Relaxed structures: I-42m Cu2CdGeSe4(103) on I-42d CuGaSe2(103)

1 cell of Cu2CdGeSe4(103) on 1 of CuGaSe2(103), with [010] along [010]; the film is strained by −1.9% and −2.8% in the plane and +2.5% along its normal. The learned potential PET-MAD placed the film on the substrate, for up to three pairs of terminations. DFT then relaxed up to 6 Å on each side of the interface, with the rest of the substrate held and the rest of the film rigid, and the same atoms of each slab alone.

The strained slab of I-42m Cu2CdGeSe4(103) alone (8 Cd, 16 Cu, 8 Ge and 32 Se atoms), relaxed in r2SCAN+rVV10:
64
Lattice="5.5943 0 0 -2.7971 10.0444 0 0 0 38.4" pbc="T T F"
Se -1.651 6.609 6.817
Se 3.675 2.45 7.195
Cu -0.037 8.014 7.465
Cd -0.444 4.44 7.817
Se 1.706 9.127 8.32
Cu 5.161 1.52 8.615
Ge 2.762 7.02 8.853
Cu 3.102 3.089 9.414
Se 1.552 5.025 9.423
Se 1.358 1.443 10.06
Cd 0.053 9.321 10.399
Se -1.51 7.259 10.86
Cu 0.043 5.476 11.209
Se 4.264 3.54 11.461
Ge 0.013 1.655 12.029
Se 1.472 9.798 12.587
Cu 2.804 7.838 12.804
Se 1.269 6.065 13.182
Cd 2.844 4.014 13.606
Se 1.262 1.968 14.029
Cu 2.8 0.196 14.415
Se -1.319 8.277 14.629
Ge 0.007 6.388 15.192
Se 4.269 4.507 15.763
Cu 0.006 2.547 15.98
Se 4.066 0.774 16.358
Cd 2.844 8.767 16.782
Se 1.262 6.721 17.205
Cu 2.8 4.949 17.591
Se 1.478 2.985 17.805
Ge 2.804 1.097 18.367
Se -1.325 9.26 18.939
Cu 0.006 7.3 19.155
Se -1.529 5.527 19.534
Cd 0.047 3.476 19.957
Se 4.059 1.429 20.381
Cu 2.8 9.702 20.767
Se 1.478 7.739 20.98
Ge 2.804 5.85 21.543
Se 1.472 3.969 22.114
Cu 2.804 2.009 22.331
Se 1.269 0.235 22.709
Cd 0.047 8.229 23.133
Se -1.535 6.182 23.556
Cu 0.003 4.411 23.942
Se 4.275 2.447 24.156
Ge 0.007 0.558 24.719
Se 1.472 8.722 25.29
Cu 2.804 6.762 25.507
Se 1.269 4.988 25.885
Cd 2.819 2.924 26.287
Se 1.293 0.844 26.732
Cu 0.021 9.095 27.136
Se -1.36 7.171 27.369
Ge -0.014 5.287 27.898
Se 4.335 3.307 28.374
Cu 0.242 1.453 28.819
Se 1.364 9.718 29.018
Cu 2.414 3.599 29.623
Cd 2.765 7.471 29.59
Se 1.104 5.507 29.96
Ge -0.438 9.897 30.495
Se 1.413 1.9 30.859
Se -1.218 8.096 31.595

The interface (8 Cd, 32 Cu, 16 Ga, 8 Ge and 64 Se atoms), relaxed in r2SCAN+rVV10:
128
Lattice="5.5943 0 0 -2.7971 10.0444 0 0 0 64" pbc="T T F"
Se 4.053 0.865 7.249
Se 1.378 7.05 8.093
Ga 2.309 9.265 8.34
Se 1.384 3.21 9.002
Cu 2.961 1.285 9.304
Ga 2.435 5.297 9.257
Se -1.388 9.44 9.817
Cu 0.094 7.519 10.088
Se -1.287 5.599 10.662
Ga 0.019 3.526 10.957
Se 4.153 1.66 11.372
Ga 2.824 9.808 11.762
Se 1.391 7.875 12.108
Cu 2.785 5.951 12.497
Se 1.42 4.018 12.909
Cu 2.797 2.091 13.293
Se 1.399 0.182 13.69
Ga 0 8.282 14.062
Se -1.42 6.355 14.446
Ga 0 4.428 14.831
Se 4.196 2.483 15.203
Cu 0 0.574 15.599
Se 1.42 8.691 15.984
Cu 2.797 6.765 16.368
Se 1.399 4.856 16.764
Ga 2.797 2.911 17.137
Se 1.377 0.984 17.521
Ga 0 9.101 17.905
Se -1.399 7.157 18.278
Cu 0 5.248 18.674
Se 4.217 3.321 19.058
Cu 0 1.394 19.442
Se 1.399 9.53 19.839
Ga 2.797 7.585 20.211
Se 1.377 5.658 20.596
Ga 2.797 3.731 20.98
Se 1.399 1.786 21.352
Cu 0 9.921 21.748
Se -1.377 7.995 22.133
Cu 0 6.068 22.517
Se 4.196 4.159 22.913
Ga 0 2.214 23.286
Se 4.174 0.287 23.67
Ga 2.797 8.405 24.054
Se 1.399 6.46 24.427
Cu 2.797 4.551 24.823
Se 1.42 2.624 25.207
Cu 2.797 0.697 25.592
Se -1.399 8.832 25.988
Ga -0.008 6.885 26.345
Se 4.183 4.956 26.746
Ga 0.011 3.02 27.134
Se 4.205 1.081 27.483
Cu 2.816 9.226 27.919
Se 1.423 7.292 28.263
Cu 2.787 5.355 28.656
Se 1.404 3.444 29.059
Ga 2.878 1.543 29.456
Se -1.387 9.655 29.826
Ga -0.026 7.707 30.145
Se -1.396 5.722 30.556
Cu 0.009 3.802 30.996
Se 4.18 1.936 31.38
Cu -0.009 0.077 31.696
Se 1.501 8.118 32.029
Ge 2.782 6.086 32.511
Se 1.388 4.231 32.901
Cu 2.811 2.361 33.259
Se 1.27 0.575 33.663
Cd -0.05 8.547 34.177
Se -1.541 6.429 34.504
Cu 0.057 4.662 34.807
Se 4.255 2.751 35.128
Ge -0.011 0.859 35.667
Se 1.492 8.982 36.239
Cu 2.801 7.004 36.449
Se 1.25 5.244 36.805
Cd 2.82 3.197 37.268
Se 1.263 1.133 37.676
Cu -0.001 9.396 38.054
Se -1.324 7.432 38.268
Ge 0.003 5.543 38.831
Se 4.265 3.662 39.402
Cu 0.002 1.702 39.618
Se 1.265 9.973 39.997
Cd 2.84 7.923 40.42
Se 1.258 5.876 40.844
Cu 2.796 4.104 41.23
Se 1.474 2.14 41.444
Ge 2.8 0.252 42.006
Se -1.329 8.415 42.577
Cu 0.002 6.455 42.794
Se 4.062 4.682 43.173
Cd 0.042 2.631 43.596
Se 4.055 0.584 44.02
Cu 2.796 8.857 44.405
Se 1.474 6.894 44.619
Ge 2.8 5.005 45.182
Se 1.468 3.124 45.753
Cu 2.799 1.164 45.97
Se -1.533 9.435 46.348
Cd 0.042 7.384 46.772
Se 4.055 5.337 47.195
Cu -0.001 3.566 47.581
Se 4.271 1.602 47.795
Ge 2.8 9.758 48.358
Se 1.468 7.877 48.929
Cu 2.799 5.917 49.145
Se 1.265 4.144 49.524
Cd 2.84 2.093 49.947
Se 1.258 0.046 50.371
Cu -0.001 8.319 50.757
Se -1.324 6.355 50.971
Ge 0.003 4.467 51.533
Se 4.269 2.576 52.08
Cu 0.054 0.648 52.366
Se 1.289 8.911 52.691
Cd 2.822 6.841 53.144
Se 1.354 4.675 53.486
Cu 3.119 3.039 54.138
Se 1.557 1.098 54.152
Ge -0.033 9.145 54.699
Cu -0.436 4.646 54.948
Se -1.116 7.056 55.21
Cd -0.443 1.648 55.76
Cu 2.736 8.169 56.068
Se 3.696 3.656 56.359
Se 1.112 9.543 56.751

The strained slab of I-42m Cu2CdGeSe4(103) alone (8 Cd, 16 Cu, 8 Ge and 32 Se atoms), relaxed in r2SCAN+rVV10:
64
Lattice="5.5943 0 0 -2.7971 10.0444 0 0 0 38.4" pbc="T T F"
Se 1.546 8.044 6.817
Se 1.403 4.187 7.528
Ge 2.341 6.24 7.911
Se 1.105 0.591 8.426
Cu 2.415 2.504 8.764
Cd -0.055 8.66 8.816
Se -1.454 6.405 9.395
Cu 0.25 4.644 9.559
Se 4.333 2.803 10.012
Ge -0.018 0.811 10.494
Se 1.42 8.977 11.027
Cu 2.816 7.065 11.268
Se 1.288 5.265 11.656
Cd 2.812 3.176 12.114
Se 1.249 1.112 12.515
Cu -0.001 9.396 12.896
Se -1.324 7.432 13.11
Ge 0.003 5.543 13.672
Se 4.265 3.662 14.243
Cu 0.002 1.702 14.46
Se 1.265 9.973 14.839
Cd 2.84 7.923 15.262
Se 1.258 5.876 15.686
Cu 2.796 4.104 16.071
Se 1.474 2.14 16.285
Ge 2.8 0.252 16.848
Se -1.329 8.415 17.419
Cu 0.002 6.455 17.636
Se 4.062 4.682 18.014
Cd 0.042 2.631 18.438
Se 4.055 0.584 18.861
Cu 2.796 8.857 19.247
Se 1.474 6.894 19.461
Ge 2.8 5.005 20.024
Se 1.468 3.124 20.595
Cu 2.799 1.164 20.811
Se -1.533 9.435 21.19
Cd 0.042 7.384 21.613
Se 4.055 5.337 22.037
Cu -0.001 3.566 22.423
Se 4.271 1.602 22.637
Ge 2.8 9.758 23.199
Se 1.468 7.877 23.77
Cu 2.799 5.917 23.987
Se 1.265 4.144 24.366
Cd 2.84 2.093 24.789
Se 1.258 0.046 25.213
Cu -0.001 8.319 25.598
Se -1.324 6.355 25.812
Ge 0.003 4.467 26.375
Se 4.269 2.576 26.922
Cu 0.054 0.648 27.208
Se 1.289 8.911 27.533
Cd 2.822 6.841 27.986
Se 1.354 4.675 28.327
Se 1.557 1.098 28.994
Cu 3.119 3.039 28.979
Ge -0.033 9.145 29.541
Cu -0.436 4.646 29.79
Se -1.116 7.056 30.052
Cd -0.443 1.648 30.602
Cu 2.736 8.169 30.91
Se 3.696 3.656 31.201
Se 1.112 9.543 31.593

The interface (8 Cd, 32 Cu, 16 Ga, 8 Ge and 64 Se atoms), relaxed in r2SCAN+rVV10:
128
Lattice="5.5943 0 0 -2.7971 10.0444 0 0 0 64" pbc="T T F"
Se -1.743 9.321 7.293
Se -1.509 5.571 7.932
Cu 2.649 0.664 8.004
Cu -0.469 7.651 8.4
Ga -0.432 3.937 9.102
Se 4.246 1.71 9.2
Ga 2.873 9.735 9.404
Se 1.408 7.808 9.833
Cu 3.032 5.923 10.047
Se 1.428 4.074 10.605
Cu 2.714 2.082 11.038
Se 1.384 0.133 11.417
Ga 0.028 8.256 11.763
Se -1.431 6.341 12.144
Ga 0 4.428 12.548
Se 4.196 2.483 12.92
Cu 0 0.574 13.317
Se 1.42 8.691 13.701
Cu 2.797 6.765 14.085
Se 1.399 4.856 14.481
Ga 2.797 2.911 14.854
Se 1.377 0.984 15.238
Ga 0 9.101 15.623
Se -1.399 7.157 15.995
Cu 0 5.248 16.391
Se 4.217 3.321 16.775
Cu 0 1.394 17.16
Se 1.399 9.53 17.556
Ga 2.797 7.585 17.928
Se 1.377 5.658 18.313
Ga 2.797 3.731 18.697
Se 1.399 1.786 19.07
Cu 0 9.921 19.466
Se -1.377 7.995 19.85
Cu 0 6.068 20.234
Se 4.196 4.159 20.631
Ga 0 2.214 21.003
Se 4.174 0.287 21.387
Ga 2.797 8.405 21.772
Se 1.399 6.46 22.144
Cu 2.797 4.551 22.54
Se 1.42 2.624 22.924
Cu 2.797 0.697 23.309
Se -1.399 8.832 23.705
Ga 0 6.888 24.078
Se 4.174 4.961 24.462
Ga 0 3.034 24.846
Se 4.196 1.089 25.218
Cu 2.797 9.225 25.615
Se 1.421 7.303 26
Cu 2.773 5.369 26.353
Se 1.4 3.455 26.786
Ga 2.797 1.497 27.158
Se -1.417 9.62 27.526
Ga 0.051 7.732 27.961
Se -1.389 5.757 28.23
Cu -0.028 3.844 28.674
Se 4.214 1.917 29.079
Cu -2.781 10.025 29.476
Se 1.375 8.152 29.936
Ga 2.832 6.285 30.128
Se 1.413 4.235 30.55
Ga 2.73 2.102 30.995
Se 1.392 0.253 31.383
Se -1.243 6.726 31.994
Ge -0.085 4.676 32.484
Se 4.21 2.695 32.922
Cu 0 0.727 33.236
Se 1.136 9.098 33.559
Cd 2.725 7.132 34.104
Se 1.226 4.949 34.454
Cu 2.782 3.152 34.779
Se 1.418 1.238 35.113
Ge 0.008 9.406 35.611
Se -1.335 7.507 36.194
Cu -0.021 5.536 36.402
Se 4.021 3.765 36.752
Cd -0.012 1.708 37.238
Se 1.236 9.687 37.653
Cu 2.769 7.914 38.013
Se 1.446 5.95 38.227
Ge 2.772 4.061 38.789
Se 1.44 2.18 39.361
Cu 2.772 0.221 39.577
Se -1.56 8.491 39.956
Cd 0.015 6.441 40.379
Se 4.028 4.394 40.803
Cu -0.028 2.623 41.188
Se 4.243 0.659 41.402
Ge 2.772 8.815 41.965
Se 1.44 6.933 42.536
Cu 2.772 4.974 42.753
Se 1.237 3.2 43.131
Cd 2.812 1.15 43.555
Se -1.567 9.147 43.978
Cu -0.028 7.376 44.364
Se -1.351 5.412 44.578
Ge -0.025 3.523 45.141
Se 4.237 1.642 45.712
Cu 2.772 9.727 45.928
Se 1.237 7.953 46.307
Cd 2.812 5.903 46.73
Se 1.231 3.856 47.154
Cu 2.769 2.084 47.54
Se 1.446 0.121 47.754
Ge -0.025 8.276 48.316
Se -1.357 6.395 48.888
Cu -0.025 4.435 49.104
Se 4.034 2.662 49.483
Cd 0.015 0.611 49.906
Se 1.231 8.609 50.33
Cu 2.769 6.838 50.715
Se 1.446 4.874 50.929
Ge 2.772 2.985 51.492
Se 1.444 1.094 52.039
Cu 0.027 9.21 52.325
Se -1.536 7.43 52.65
Cd -0.003 5.36 53.103
Se 4.123 3.194 53.444
Cu 0.295 1.558 54.096
Se 1.53 9.661 54.111
Ge 2.736 7.663 54.658
Cu 2.334 3.164 54.907
Se 1.653 5.575 55.169
Cd 2.327 0.167 55.719
Cu -0.088 6.687 56.027
Se 0.872 2.175 56.318
Se -1.713 8.062 56.71
